Relaxed surfaces of Rb4TlSbCl12 (P4/mmm)

Miller indices refer to the conventional cell with roughly a = 7.5 Å, c = 10.4 Å. A slab's termination, or an adsorbate's site, needn't be the most stable one. Unless it was free, the lattice is the bulk crystal's, which may come from another functional.

A (101) slab (36 Cl, 12 Rb, 3 Sb and 3 Tl atoms), relaxed in r2SCAN+rVV10 with the first 18 atoms held:
54
Lattice="7.167 0 0 0 12.2758 0 0 0 30.7336" pbc="T T F"
Cl 0 1.784 13.84
Rb 0 7.823 13.769
Cl 1.825 4.973 13.885
Cl 5.342 4.973 13.885
Cl 3.583 8.108 13.973
Cl 1.89 11.034 13.992
Cl 5.277 11.034 13.992
Rb 3.583 2.084 14.056
Tl 0 3.907 15.367
Sb 3.583 10.045 15.367
Rb 3.583 5.731 16.678
Cl 1.89 9.057 16.741
Cl 5.277 9.057 16.741
Cl 1.825 2.842 16.848
Cl 5.342 2.842 16.848
Cl 3.583 11.983 16.76
Cl 0 6.03 16.894
Rb 0 12.268 16.965
Cl 1.834 9.196 8.047
Cl 5.333 9.196 8.047
Cl 0 5.89 8.071
Cl 1.869 2.902 8.18
Cl 5.298 2.902 8.18
Cl 3.583 12.237 8.191
Rb 3.583 6.33 8.286
Rb 0 11.897 8.342
Sb 3.583 1.936 9.532
Tl 0 8.065 9.459
Cl 1.903 0.963 10.947
Cl 5.264 0.963 10.947
Cl 3.583 3.887 10.906
Rb 3.583 9.882 10.881
Cl 1.815 7.041 11.014
Cl 5.352 7.041 11.014
Rb 0 4.202 11.148
Cl 0 10.164 11.096
Rb 0 3.612 19.586
Cl 0 9.926 19.637
Cl 1.815 0.774 19.72
Cl 5.352 0.774 19.72
Cl 3.583 3.928 19.827
Cl 1.903 6.852 19.787
Cl 5.264 6.852 19.787
Rb 3.583 10.209 19.853
Sb 3.583 5.879 21.201
Tl 0 12.025 21.275
Rb 3.583 1.485 22.447
Rb 0 8.193 22.392
Cl 3.583 7.853 22.543
Cl 1.869 4.913 22.553
Cl 5.298 4.913 22.553
Cl 0 1.925 22.663
Cl 1.834 10.895 22.687
Cl 5.333 10.895 22.687
